Relaxed point defects in Hg11O4I2BrCl (P1)

Each is one defect in a periodic cell, named by the atoms that it adds and removes. Nearby atoms may have rearranged, and its site needn't be the most stable one. Unless it was free, the lattice is the bulk crystal's, which may come from another functional.

Hg in place of one I atom (Br3Cl3Hg34I5O12, charge +3), loosely relaxed in r2SCAN+rVV10:
57
Lattice="-6.8577 7.0379 -0.0173 0.7046 1.9646 -10.1578 -12.7892 -7.0257 0.2285" pbc="T T T"
Hg -5.814 1.774 -9.669
Br -8.153 -0.058 -9.634
Br -8.4 6.837 -9.573
Br -14.672 -0.12 -9.524
Hg -9.431 2.785 -9.532
Hg -2.852 2.934 -9.433
Hg -15.985 3.04 -9.406
O -13.599 3.18 -8.761
O -13.241 -4.04 -8.555
O -6.947 3.002 -8.334
Hg -12.368 -2.131 -8.238
Hg -12.641 5.035 -8.204
Hg -6.168 5.066 -8.037
Hg -10.879 -0.058 -7.938
Hg -4.034 -0.131 -7.761
Hg -17.25 0.003 -7.713
O -16.249 1.922 -7.551
O -9.974 1.866 -7.639
O -3.152 1.853 -7.559
Hg -0.724 1.896 -6.904
Hg -13.862 1.965 -6.939
Hg -7.738 2.084 -6.618
Cl -14.79 -2.182 -6.253
Hg -4.275 3.105 -6.255
Cl -8.62 4.892 -6.337
Cl -7.999 -2.331 -6.183
Hg -11.001 3.133 -6.241
Hg -10.41 -3.871 -6.139
Hg -13.547 0.308 -5.015
Hg -7.175 7.547 -4.803
Hg -12.006 -2.556 -4.655
Hg -5.811 4.47 -4.724
I -9.019 0.935 -4.544
Hg -12.363 4.422 -4.517
I -3.818 0.519 -4.339
I -16.713 0.689 -3.991
O -13.188 -1.171 -3.462
O -6.983 5.785 -3.48
Hg -6.322 0.769 -3.18
Hg -15.023 -2.005 -3.007
O -6.592 -1.499 -3.02
Hg -8.831 5.062 -3.032
Hg -8.509 -2.109 -2.834
O -4.035 4.197 -2.705
O -10.42 -2.737 -2.606
O -10.652 4.291 -2.492
Hg -13.585 2.13 -2.256
I -13.326 -4.688 -1.954
Hg -5.223 5.573 -1.5
Hg -10.195 -4.613 -1.393
Hg -11.673 -1.502 -1.363
Hg -3.627 2.562 -1.291
I -7.019 2.674 -1.345
Hg -10.327 2.563 -1.24
Hg -4.944 -1.512 -1.08
Hg -6.838 6.919 -0.018
Hg -13.225 -0.026 0.06

Hg in place of one I atom (Br3Cl3Hg34I5O12, charge -1), relaxed in r2SCAN+rVV10:
57
Lattice="-6.8577 7.0379 -0.0173 0.7046 1.9646 -10.1578 -12.7892 -7.0257 0.2285" pbc="T T T"
Hg -6.21 8.837 -10.157
Hg -5.76 1.88 -10.004
Hg -12.409 1.942 -9.929
Br -8.004 -0.271 -9.617
Br -8.445 6.79 -9.602
Br -14.615 -0.12 -9.398
Hg -9.275 2.866 -9.441
Hg -2.949 3.008 -9.35
Hg -16.028 2.996 -9.21
O -6.958 3.089 -8.679
O -13.281 -3.973 -8.601
O -13.558 3.15 -8.6
Hg -6.037 5.012 -8.312
Hg -12.307 -2.064 -8.235
Hg -12.689 5.103 -8.145
Hg -10.608 -0.124 -7.769
Hg -4.099 -0.015 -7.767
Hg -17.207 -0.012 -7.625
O -9.648 1.804 -7.533
O -3.12 1.908 -7.48
O -16.232 1.919 -7.327
Hg -0.664 1.954 -6.968
Hg -7.251 1.941 -6.822
Hg -13.791 1.999 -6.763
Cl -8.291 -2.062 -6.328
Cl -8.53 4.89 -6.264
Hg -10.769 3.021 -6.167
Cl -14.678 -2.157 -6.136
Hg -4.219 3.139 -6.113
Hg -10.486 -3.865 -5.983
Hg -7.288 7.53 -4.898
Hg -7.068 0.453 -4.709
Hg -12.316 4.441 -4.652
Hg -5.778 4.563 -4.666
Hg -13.465 0.568 -4.645
Hg -12.026 -2.451 -4.504
Hg -10.151 0.651 -4.065
I -3.743 0.65 -4.049
I -16.775 0.651 -3.913
O -7.004 5.919 -3.465
O -6.698 -1.291 -3.395
O -13.148 -1.087 -3.235
Hg -8.837 5.051 -3.122
Hg -8.53 -2.042 -2.861
Hg -14.984 -1.922 -2.814
O -10.626 4.159 -2.676
O -3.998 4.227 -2.628
O -10.373 -2.825 -2.417
I -6.998 2.437 -2.126
I -13.57 2.353 -1.958
I -13.298 -4.617 -1.886
Hg -5.029 -1.552 -1.428
Hg -10.247 2.392 -1.39
Hg -3.748 2.432 -1.359
Hg -5.317 5.445 -1.415
Hg -10.1 -4.704 -1.24
Hg -11.576 -1.562 -1.143

Hg in place of one Br atom (Br2Cl3Hg34I6O12, charge +1), loosely relaxed in r2SCAN+rVV10:
57
Lattice="-6.8577 7.0379 -0.0173 0.7046 1.9646 -10.1578 -12.7892 -7.0257 0.2285" pbc="T T T"
Hg -6.157 8.927 -10.139
Hg -12.41 1.892 -9.964
Br -8.426 6.932 -9.669
Hg -8.007 -0.329 -9.458
Br -14.638 -0.098 -9.48
Hg -2.844 2.936 -9.422
Hg -9.439 3.003 -9.316
Hg -15.948 3.021 -9.203
O -6.961 3.11 -8.714
O -13.47 3.107 -8.56
O -13.22 -3.938 -8.519
Hg -6.062 5.04 -8.311
Hg -12.485 4.98 -8.188
Hg -12.383 -2.001 -8.12
Hg -4.042 -0.03 -7.808
Hg -17.191 -0.018 -7.69
Hg -10.765 -0.023 -7.696
O -9.653 1.803 -7.495
O -3.131 1.895 -7.523
O -16.24 1.889 -7.354
Hg -0.669 1.964 -6.889
Hg -7.178 2.033 -6.829
Hg -13.785 1.987 -6.712
Cl -8.19 -2.084 -6.428
Cl -8.456 4.835 -6.411
Cl -14.674 -2.135 -6.19
Hg -4.191 3.143 -6.151
Hg -10.704 3.064 -6.092
Hg -10.459 -3.911 -5.975
Hg -6.973 0.52 -4.772
Hg -7.284 7.542 -4.813
Hg -13.574 0.47 -4.653
Hg -12.286 4.505 -4.68
Hg -5.754 4.541 -4.677
Hg -12.006 -2.5 -4.501
I -3.706 0.579 -4.107
I -10.257 0.596 -4.001
I -16.776 0.642 -3.825
O -6.678 -1.227 -3.48
O -6.991 5.843 -3.467
O -13.234 -1.188 -3.268
Hg -8.499 -2.017 -2.995
Hg -8.822 5.025 -3.042
Hg -15.055 -2.033 -2.828
O -10.643 4.195 -2.598
O -4.092 4.174 -2.623
O -10.291 -2.809 -2.419
I -7.077 2.371 -2.03
I -13.276 -4.64 -1.828
I -13.595 2.495 -1.795
Hg -5.055 -1.56 -1.377
Hg -3.812 2.373 -1.399
Hg -5.32 5.48 -1.398
Hg -11.574 -1.513 -1.267
Hg -10.328 2.427 -1.319
Hg -10.059 -4.676 -1.232
Hg -6.532 -0.024 0.059

Hg in place of one Br atom (Br2Cl3Hg34I6O12, charge -1), loosely relaxed in r2SCAN+rVV10:
57
Lattice="-6.8577 7.0379 -0.0173 0.7046 1.9646 -10.1578 -12.7892 -7.0257 0.2285" pbc="T T T"
Hg -5.741 1.906 -10.071
Hg -12.491 1.85 -9.875
Hg -18.909 1.982 -9.874
Hg -9.104 2.397 -9.863
Br -8.337 6.944 -9.754
Hg -8.038 -0.208 -9.476
Br -14.702 -0.229 -9.415
Hg -2.86 2.96 -9.399
Hg -15.921 3.092 -9.128
O -6.932 3.113 -8.765
O -13.209 -3.883 -8.493
O -13.544 3.075 -8.507
Hg -6.046 -1.728 -8.371
Hg -6.021 5.016 -8.334
Hg -12.366 -1.966 -8.001
Hg -17.2 -0.017 -7.69
Hg -3.831 -0.325 -7.621
O -9.711 1.898 -7.598
Hg -10.799 0.057 -7.543
O -3.072 1.914 -7.537
O -16.28 1.896 -7.327
Hg -0.726 1.929 -6.898
Hg -7.298 2.034 -6.887
Hg -13.773 1.995 -6.665
Cl -8.331 4.877 -6.364
Hg -10.744 3.262 -6.348
Hg -4.199 3.11 -6.209
Cl -8.244 -2.241 -6.118
Cl -14.677 -2.096 -6.086
Hg -10.541 -3.97 -5.923
Hg -6.968 0.533 -4.824
Hg -12.244 4.608 -4.754
Hg -7.225 7.48 -4.844
Hg -13.551 0.528 -4.572
Hg -5.724 4.469 -4.647
Hg -12.035 -2.521 -4.422
I -10.285 0.525 -4.198
I -3.648 0.655 -4.063
I -16.797 0.629 -3.792
O -6.627 -1.161 -3.479
O -6.966 5.81 -3.444
O -13.228 -1.163 -3.2
Hg -8.468 -1.968 -2.993
Hg -8.812 5.007 -3.04
Hg -15.047 -2.001 -2.764
O -10.656 4.202 -2.664
O -4.093 4.22 -2.58
O -10.268 -2.768 -2.38
I -7.041 2.364 -2.122
I -13.662 2.468 -1.905
I -13.279 -4.632 -1.847
Hg -5.021 -1.596 -1.39
Hg -3.872 2.347 -1.406
Hg -10.428 2.374 -1.356
Hg -5.303 5.561 -1.383
Hg -10.059 -4.598 -1.167
Hg -11.601 -1.533 -1.176

Hg in place of one Br atom (Br2Cl3Hg34I6O12, charge -3), loosely relaxed in r2SCAN+rVV10:
57
Lattice="-6.8577 7.0379 -0.0173 0.7046 1.9646 -10.1578 -12.7892 -7.0257 0.2285" pbc="T T T"
Hg -6.206 8.79 -10.017
Hg -5.69 1.784 -9.918
Hg -12.424 1.945 -9.824
Hg -8.471 0.05 -9.726
Br -8.339 6.705 -9.661
Br -14.604 -0.194 -9.471
Hg -15.818 3.045 -9.363
Hg -9.351 3.069 -9.409
Hg -2.846 2.962 -9.3
Hg -11.52 -2.248 -8.715
O -6.871 3.046 -8.683
O -13.334 -4.101 -8.51
Hg -6.42 -1.445 -8.496
O -13.586 3.192 -8.519
Hg -5.854 4.912 -8.309
Hg -17.053 -0.088 -7.698
O -3.174 1.819 -7.508
O -16.261 1.903 -7.475
O -9.508 2.092 -7.531
Hg -3.879 -0.595 -7.43
Hg -11.346 0.256 -7.304
Hg -0.764 1.866 -6.893
Hg -7.31 1.976 -6.754
Hg -13.82 2.102 -6.687
Hg -10.722 3.32 -6.298
Hg -10.6 -3.872 -6.21
Cl -8.2 4.827 -6.198
Cl -14.77 -2.103 -6.061
Cl -8.308 -2.149 -6.053
Hg -4.206 3.027 -6.15
Hg -7.232 7.509 -4.788
Hg -6.826 0.473 -4.725
Hg -12.339 4.476 -4.678
Hg -12.058 -2.465 -4.638
Hg -13.564 0.56 -4.639
Hg -5.659 4.461 -4.586
I -16.8 0.613 -4.006
I -3.664 0.581 -3.956
I -10.225 0.663 -3.993
O -6.663 -1.254 -3.37
O -6.892 5.827 -3.375
O -13.178 -1.157 -3.279
Hg -8.558 -2.019 -3.035
Hg -8.733 5.008 -2.983
Hg -14.994 -1.982 -2.811
O -10.6 4.224 -2.654
O -10.4 -2.805 -2.574
O -4.022 4.239 -2.563
I -7.014 2.348 -2.045
I -13.329 -4.7 -1.922
I -13.605 2.493 -1.946
Hg -10.381 2.325 -1.48
Hg -10.131 -4.691 -1.412
Hg -4.982 -1.618 -1.337
Hg -3.809 2.435 -1.273
Hg -5.247 5.547 -1.33
Hg -11.607 -1.475 -1.219

Hg in place of one Br atom (Br2Cl3Hg34I6O12, charge -2, atomic moments summing to 0.7 μB), loosely relaxed in r2SCAN+rVV10:
57
Lattice="-6.8577 7.0379 -0.0173 0.7046 1.9646 -10.1578 -12.7892 -7.0257 0.2285" pbc="T T T"
Hg -6.133 8.945 -10.098
Hg -5.749 1.806 -9.974
Hg -12.411 1.936 -9.876
Hg -8.308 -0.029 -9.787
Br -8.362 6.912 -9.757
Br -14.633 -0.2 -9.455
Hg -9.34 2.907 -9.455
Hg -2.907 2.942 -9.349
Hg -15.87 3.05 -9.244
O -6.942 3.046 -8.705
O -13.24 -3.946 -8.517
Hg -6.313 -1.55 -8.535
O -13.563 3.124 -8.534
Hg -5.975 4.949 -8.335
Hg -12.375 -2.003 -8.099
Hg -17.191 -0.039 -7.701
Hg -10.842 0.06 -7.581
O -9.618 1.875 -7.501
O -3.09 1.911 -7.498
Hg -3.952 -0.421 -7.43
O -16.263 1.884 -7.408
Hg -0.738 1.865 -6.928
Hg -7.24 1.954 -6.802
Hg -13.748 2.003 -6.723
Hg -10.744 3.236 -6.277
Cl -8.268 4.793 -6.298
Hg -4.183 3.098 -6.163
Hg -10.565 -3.956 -6.063
Cl -8.255 -2.218 -6.079
Cl -14.706 -2.063 -6.121
Hg -7.226 7.477 -4.839
Hg -6.854 0.539 -4.702
Hg -12.287 4.576 -4.731
Hg -13.514 0.503 -4.65
Hg -5.703 4.472 -4.627
Hg -12.02 -2.555 -4.485
I -10.233 0.609 -4.077
I -16.79 0.618 -3.882
I -3.628 0.642 -3.946
O -6.609 -1.202 -3.386
O -6.934 5.815 -3.42
O -13.187 -1.181 -3.25
Hg -8.483 -2.015 -3.038
Hg -8.78 5.013 -3.018
Hg -15.007 -1.999 -2.798
O -10.631 4.197 -2.674
O -4.04 4.218 -2.582
O -10.314 -2.814 -2.537
I -13.618 2.414 -1.995
I -7.028 2.352 -2.036
I -13.267 -4.656 -1.851
Hg -10.36 2.363 -1.45
Hg -5.248 5.571 -1.388
Hg -5.009 -1.645 -1.34
Hg -3.824 2.4 -1.332
Hg -10.106 -4.598 -1.247
Hg -11.542 -1.476 -1.21

Hg in place of one Cl atom (Br3Cl2Hg34I6O12, charge +1), loosely relaxed in r2SCAN+rVV10:
57
Lattice="-6.8577 7.0379 -0.0173 0.7046 1.9646 -10.1578 -12.7892 -7.0257 0.2285" pbc="T T T"
Hg -6.157 8.932 -10.146
Hg -12.423 1.905 -9.971
Hg -5.826 1.891 -10.037
Br -8.371 6.88 -9.682
Br -8.034 -0.182 -9.471
Br -14.645 -0.097 -9.457
Hg -9.403 2.964 -9.354
Hg -2.847 2.975 -9.411
Hg -15.981 2.923 -9.23
O -6.957 3.1 -8.691
O -13.494 3.146 -8.568
O -13.202 -3.932 -8.524
Hg -12.399 4.976 -8.299
Hg -6.063 5.025 -8.302
Hg -12.335 -2.004 -8.124
Hg -3.95 -0.058 -7.851
Hg -10.694 -0.021 -7.758
Hg -17.182 -0.048 -7.681
O -9.702 1.881 -7.488
O -3.097 1.893 -7.534
O -16.23 1.874 -7.333
Hg -0.679 1.981 -6.886
Hg -13.719 1.904 -6.775
Hg -7.237 1.968 -6.835
Hg -8.318 -1.817 -6.458
Cl -8.471 4.856 -6.398
Cl -14.659 -2.171 -6.2
Hg -4.191 3.124 -6.166
Hg -10.744 3.113 -6.089
Hg -10.503 -4.005 -5.927
Hg -0.425 0.518 -4.787
Hg -6.942 0.599 -4.653
Hg -5.77 4.53 -4.72
Hg -13.555 0.497 -4.64
Hg -12.298 4.504 -4.596
Hg -12.012 -2.512 -4.475
I -10.284 0.509 -4.083
I -3.729 0.572 -4.109
I -16.798 0.589 -3.908
O -7.002 5.824 -3.492
O -6.708 -1.23 -3.408
O -13.252 -1.195 -3.276
Hg -8.831 5.007 -3.067
Hg -15.073 -2.032 -2.853
Hg -8.507 -2.031 -2.872
O -10.655 4.184 -2.598
O -4.112 4.176 -2.645
O -10.318 -2.841 -2.396
I -7.098 2.334 -2.069
I -13.608 2.363 -1.936
I -13.298 -4.647 -1.848
Hg -3.81 2.406 -1.388
Hg -5.343 5.486 -1.435
Hg -5.016 -1.55 -1.333
Hg -10.33 2.435 -1.304
Hg -10.024 -4.661 -1.188
Hg -11.581 -1.556 -1.212

O in place of one Hg atom (Br3Cl3Hg32I6O13, charge +2), loosely relaxed in r2SCAN+rVV10:
57
Lattice="-6.8577 7.0379 -0.0173 0.7046 1.9646 -10.1578 -12.7892 -7.0257 0.2285" pbc="T T T"
Hg -5.754 1.915 -10.058
Hg -6.231 8.842 -10.059
Br -8.088 -0.098 -9.688
Hg -12.428 1.738 -9.598
Hg -16.031 2.891 -9.552
Hg -2.659 3.148 -9.641
Br -14.66 -0.176 -9.524
Hg -9.34 2.859 -9.465
Br -8.403 6.78 -9.507
O -6.907 3.09 -8.704
O -13.24 -3.903 -8.571
O -13.5 3.072 -8.298
Hg -5.963 4.981 -8.322
Hg -12.131 -2.147 -8.101
Hg -12.631 5.041 -8.114
Hg -4.041 -0.051 -7.988
Hg -17.314 0.08 -7.801
Hg -10.506 -0.171 -7.709
O -3.048 1.943 -7.715
O -16.609 2.05 -7.704
O -9.656 1.848 -7.546
Hg -7.232 1.967 -6.854
Hg -1.087 2.028 -6.834
Hg -14.678 2.464 -6.573
Hg -4.17 3.17 -6.353
Cl -8.327 -1.938 -6.295
Hg -10.796 3.097 -6.26
Cl -8.42 4.761 -6.179
Cl -14.501 -2.219 -6.035
O -12.148 -4.846 -5.373
Hg -6.844 0.454 -4.814
Hg -12.335 4.446 -4.699
Hg -5.711 4.409 -4.748
I -15.736 1.125 -4.437
Hg -6.595 7.587 -4.413
Hg -12.321 -2.995 -4.271
I -10.381 0.618 -4.257
I -3.479 0.642 -4.311
Hg -13.01 0.844 -3.494
O -6.822 5.795 -3.462
O -6.657 -1.257 -3.439
Hg -8.782 5.095 -3.211
Hg -8.554 -1.949 -3.068
O -13.152 -1.39 -3.113
Hg -15.07 -2.001 -2.752
O -4.168 4.321 -2.729
O -10.405 -2.706 -2.604
O -10.57 4.249 -2.634
I -7.064 2.387 -2.193
Hg -3.963 2.257 -1.761
I -13.272 -4.643 -1.717
Hg -10.008 -4.483 -1.35
Hg -4.93 -1.46 -1.407
I -13.498 2.675 -1.407
Hg -10.17 2.541 -1.279
Hg -5.382 5.408 -1.318
Hg -11.601 -1.512 -1.12

O in place of one Hg atom (Br3Cl3Hg32I6O13, charge +4), loosely relaxed in r2SCAN+rVV10:
57
Lattice="-6.8577 7.0379 -0.0173 0.7046 1.9646 -10.1578 -12.7892 -7.0257 0.2285" pbc="T T T"
Hg -6.418 8.803 -10.118
Hg -5.868 1.908 -10.045
Br -8.336 -0.058 -9.928
Hg -12.361 1.654 -9.72
Br -8.481 6.822 -9.656
Hg -16.231 2.997 -9.621
Hg -9.44 2.922 -9.392
Hg -2.918 3.013 -9.392
Br -14.618 -0.332 -9.034
O -7.043 3.047 -8.669
O -13.327 -3.92 -8.529
O -13.49 3.022 -8.451
Hg -6.177 4.976 -8.301
Hg -12.242 -2.068 -8.225
Hg -12.533 4.964 -8.152
Hg -17.361 -0.023 -7.93
Hg -4.095 -0.023 -7.858
O -16.546 2.075 -7.802
Hg -10.535 -0.167 -7.723
O -9.655 1.807 -7.516
O -3.047 1.867 -7.529
Hg -0.593 1.869 -6.965
Hg -7.273 1.946 -6.798
Hg -14.242 1.994 -6.791
Cl -8.469 -1.968 -6.437
Cl -8.509 4.832 -6.323
Hg -10.495 -3.696 -6.194
Hg -4.189 3.018 -6.17
Hg -10.808 3.083 -6.249
Cl -14.031 -2.312 -5.727
Hg -7.23 7.291 -5.005
Hg -6.83 0.532 -4.702
I -15.585 1.104 -4.663
Hg -5.737 4.403 -4.689
Hg -12.349 4.469 -4.745
Hg -12.039 -2.352 -4.382
I -10.554 0.665 -4.256
I -3.451 0.754 -3.945
O -6.683 -1.298 -3.471
O -6.974 5.745 -3.515
Hg -8.603 -1.992 -3.262
Hg -8.862 4.955 -3.126
O -10.515 -2.644 -2.984
O -13.208 -1.342 -2.759
Hg -12.882 0.901 -2.832
O -10.722 4.195 -2.64
O -4.166 4.295 -2.59
Hg -15.099 -1.978 -2.541
I -7.138 2.32 -2.095
I -12.181 -4.877 -1.822
Hg -5.082 -1.487 -1.419
Hg -4.023 2.38 -1.404
Hg -5.509 5.456 -1.396
O -10.296 -5.217 -1.348
I -14.037 2.739 -1.286
Hg -10.383 2.57 -1.215
Hg -11.483 -1.803 -1.05

O in place of one Hg atom (Br3Cl3Hg32I6O13, charge -2), loosely relaxed in r2SCAN+rVV10:
57
Lattice="-6.8577 7.0379 -0.0173 0.7046 1.9646 -10.1578 -12.7892 -7.0257 0.2285" pbc="T T T"
Hg -5.747 1.958 -10.064
Br -8.299 7.02 -9.806
O -10.526 -2.527 -9.668
Br -7.97 0.028 -9.547
Hg -2.738 2.925 -9.463
Br -14.603 -0.224 -9.386
Hg -8.638 -3.206 -9.317
Hg -9.42 2.912 -9.312
O -13.574 3.109 -8.841
O -6.857 3.146 -8.666
O -13.123 -3.848 -8.531
Hg -5.965 5.087 -8.367
Hg -12.42 4.877 -8.343
Hg -12.271 -1.966 -7.88
Hg -3.932 -0.175 -7.922
Hg -17.283 0.177 -7.846
O -3.126 1.793 -7.609
O -16.332 2.041 -7.578
Hg -10.802 0.106 -7.418
O -9.689 1.968 -7.382
Hg -13.985 1.812 -7.027
Hg -0.573 1.897 -7.031
Hg -7.189 1.991 -6.823
Cl -8.493 4.891 -6.473
Cl -8.045 -2.077 -6.408
Hg -4.196 2.992 -6.192
Hg -10.445 -3.864 -6.039
Cl -14.686 -2.406 -6.026
Hg -10.833 3.192 -6.046
Hg -7.279 7.397 -4.99
Hg -13.538 0.402 -4.913
Hg -7.136 0.434 -4.743
Hg -5.698 4.416 -4.671
Hg -12.489 4.494 -4.58
Hg -11.776 -2.509 -4.284
I -3.8 0.414 -4.202
I -16.836 0.473 -4.111
I -10.266 0.681 -3.989
O -7.002 5.754 -3.543
O -13.178 -1.059 -3.351
O -6.855 -1.252 -3.334
Hg -8.813 4.944 -3.043
Hg -14.984 -1.939 -2.92
Hg -8.643 -2.122 -2.787
O -10.643 4.129 -2.571
O -4.024 4.26 -2.625
O -10.412 -2.958 -2.4
I -13.462 -4.691 -2.197
I -7.001 2.384 -2.001
I -13.684 2.244 -1.898
Hg -4.981 -1.537 -1.371
Hg -17.951 -1.253 -1.292
Hg -10.367 2.353 -1.301
Hg -3.72 2.53 -1.33
Hg -11.499 -2.465 -0.547
Hg -12.974 -0.257 -0.272
Hg -12.407 -6.582 0.146

O in place of one Hg atom (Br3Cl3Hg32I6O13, charge +3, atomic moments summing to 0.8 μB), loosely relaxed in r2SCAN+rVV10:
57
Lattice="-6.8577 7.0379 -0.0173 0.7046 1.9646 -10.1578 -12.7892 -7.0257 0.2285" pbc="T T T"
Hg -5.842 1.92 -10.059
Hg -6.397 8.823 -10.09
Br -8.211 -0.047 -9.798
Hg -12.312 1.646 -9.682
Br -8.476 6.842 -9.674
Hg -16.235 3.034 -9.588
Hg -9.387 2.918 -9.392
Hg -2.903 3.026 -9.401
Br -14.613 -0.308 -9.143
O -6.977 3.081 -8.66
O -13.331 -3.913 -8.517
O -13.448 2.989 -8.427
Hg -6.1 4.998 -8.282
Hg -12.302 -2.016 -8.178
Hg -12.569 4.979 -8.118
Hg -17.324 0.026 -7.892
Hg -4.123 -0.014 -7.863
O -16.503 2.103 -7.772
Hg -10.465 -0.207 -7.743
O -3.088 1.872 -7.551
O -9.624 1.813 -7.516
Hg -0.645 1.9 -6.928
Hg -7.246 1.949 -6.808
Hg -14.24 2.022 -6.754
Cl -8.348 -1.959 -6.51
Hg -10.802 3.061 -6.257
Cl -8.518 4.827 -6.333
Hg -10.568 -3.681 -6.194
Hg -4.184 3.054 -6.175
Cl -14.324 -2.424 -5.766
Hg -7.252 7.291 -5.003
Hg -12.368 4.429 -4.757
Hg -6.861 0.467 -4.744
Hg -5.766 4.397 -4.689
I -15.548 1.084 -4.648
Hg -12.074 -2.392 -4.443
I -10.565 0.643 -4.276
I -3.503 0.739 -3.953
O -6.696 -1.332 -3.483
O -6.992 5.743 -3.505
Hg -8.605 -2.015 -3.176
Hg -8.875 4.947 -3.13
O -13.245 -1.365 -2.878
Hg -12.915 0.858 -2.865
O -10.497 -2.63 -2.832
O -10.728 4.173 -2.652
Hg -15.129 -2.001 -2.642
O -4.198 4.288 -2.611
I -7.143 2.311 -2.121
I -12.185 -4.89 -1.831
Hg -5.067 -1.482 -1.438
Hg -4.021 2.398 -1.405
Hg -5.509 5.46 -1.383
O -10.3 -5.161 -1.302
Hg -10.366 2.557 -1.219
I -13.981 2.709 -1.245
Hg -11.457 -1.704 -1.085

O in place of one Hg atom (Br3Cl3Hg32I6O13, charge -1, atomic moments summing to 0.8 μB), loosely relaxed in r2SCAN+rVV10:
57
Lattice="-6.8577 7.0379 -0.0173 0.7046 1.9646 -10.1578 -12.7892 -7.0257 0.2285" pbc="T T T"
Hg -5.73 1.988 -10.068
Hg -11.768 -4.719 -9.93
Br -8.301 6.989 -9.787
Br -14.275 0.065 -9.702
O -10.499 -2.662 -9.559
Br -7.94 -0.012 -9.546
Hg -9.475 2.811 -9.409
Hg -2.739 3 -9.381
Hg -15.444 3.769 -9.212
O -13.516 3.169 -8.741
O -6.9 3.156 -8.704
O -13.138 -3.859 -8.473
Hg -5.983 5.073 -8.356
Hg -12.367 4.914 -8.335
Hg -3.9 -0.142 -7.939
Hg -12.277 -1.987 -7.819
Hg -17.28 0.136 -7.769
O -3.091 1.82 -7.57
O -16.291 1.957 -7.493
Hg -10.804 0.091 -7.4
O -9.711 1.957 -7.446
Hg -13.85 1.831 -7.038
Hg -0.591 1.887 -6.97
Hg -7.216 1.983 -6.872
Cl -8.475 4.88 -6.438
Cl -8.167 -2.063 -6.285
Hg -4.222 2.987 -6.183
Cl -14.732 -2.312 -6.084
Hg -10.807 3.233 -6.1
Hg -10.433 -3.932 -5.988
Hg -13.626 0.393 -4.915
Hg -7.285 7.389 -4.936
Hg -7.074 0.454 -4.777
Hg -5.751 4.398 -4.675
Hg -12.473 4.517 -4.622
Hg -11.859 -2.524 -4.332
I -3.777 0.478 -4.1
I -10.315 0.729 -4.098
I -16.845 0.503 -3.999
O -7.015 5.735 -3.513
O -6.802 -1.23 -3.332
O -13.271 -1.1 -3.338
Hg -8.843 4.937 -3.047
Hg -15.092 -2.01 -2.944
Hg -8.637 -1.947 -2.794
O -10.672 4.115 -2.571
O -4.127 4.202 -2.626
O -10.501 -2.577 -2.427
I -13.424 -4.677 -2.15
I -7.063 2.341 -2.036
I -13.764 2.204 -1.824
Hg -5.226 5.712 -1.485
Hg -4.959 -1.518 -1.362
Hg -10.322 2.329 -1.356
Hg -3.764 2.552 -1.268
Hg -12.714 -0.346 -0.979
Hg -11.421 -2.729 -0.438

O in place of one I atom (Br3Cl3Hg33I5O13, charge +1), loosely relaxed in r2SCAN+rVV10:
57
Lattice="-6.8577 7.0379 -0.0173 0.7046 1.9646 -10.1578 -12.7892 -7.0257 0.2285" pbc="T T T"
Hg -12.393 1.875 -9.931
Hg -12.1 -5.042 -9.776
Br -8.384 7.006 -9.792
Br -7.949 -0.168 -9.655
Br -14.626 -0.102 -9.454
Hg -9.368 2.905 -9.354
Hg -2.859 3.029 -9.319
Hg -15.963 3.003 -9.198
O -6.878 3.082 -8.707
O -13.504 3.095 -8.578
O -13.212 -3.838 -8.404
Hg -5.814 4.88 -8.294
Hg -12.547 4.98 -8.267
Hg -12.272 -1.923 -8.034
Hg -4.074 -0.062 -7.913
Hg -17.144 -0.063 -7.654
Hg -10.658 0.09 -7.697
O -9.479 1.837 -7.506
O -3.132 1.832 -7.512
O -16.286 1.877 -7.362
Hg -7.143 1.6 -7.055
Hg -13.736 1.895 -6.785
Hg -0.707 2.046 -6.773
Cl -8.368 5.24 -6.613
Cl -8.189 -2.223 -6.277
Cl -14.815 -2.219 -6.115
Hg -4.285 2.965 -6.109
Hg -10.464 -3.92 -5.961
Hg -9.94 3.627 -5.969
O -11.547 2.539 -5.369
Hg -6.722 0.226 -4.923
Hg -13.607 0.347 -4.74
Hg -0.371 0.589 -4.67
Hg -5.767 4.415 -4.602
Hg -12.063 -2.566 -4.48
Hg -12.586 3.996 -4.375
I -3.709 0.532 -3.971
I -16.822 0.614 -3.908
O -6.967 5.811 -3.45
O -6.676 -1.424 -3.429
O -13.243 -1.221 -3.263
Hg -8.785 4.989 -2.99
Hg -8.539 -2.069 -2.92
Hg -15.091 -2.005 -2.799
O -10.622 4.147 -2.602
O -4.159 4.252 -2.564
O -10.364 -2.819 -2.474
I -7.299 2.109 -2.403
I -13.335 -4.634 -1.779
I -13.605 2.271 -1.842
Hg -4.947 -1.455 -1.438
Hg -5.358 5.615 -1.361
Hg -10.038 -4.639 -1.2
Hg -11.574 -1.593 -1.178
Hg -10.34 2.528 -1.175
Hg -3.869 2.537 -1.242
Hg -6.488 0.003 -0.009
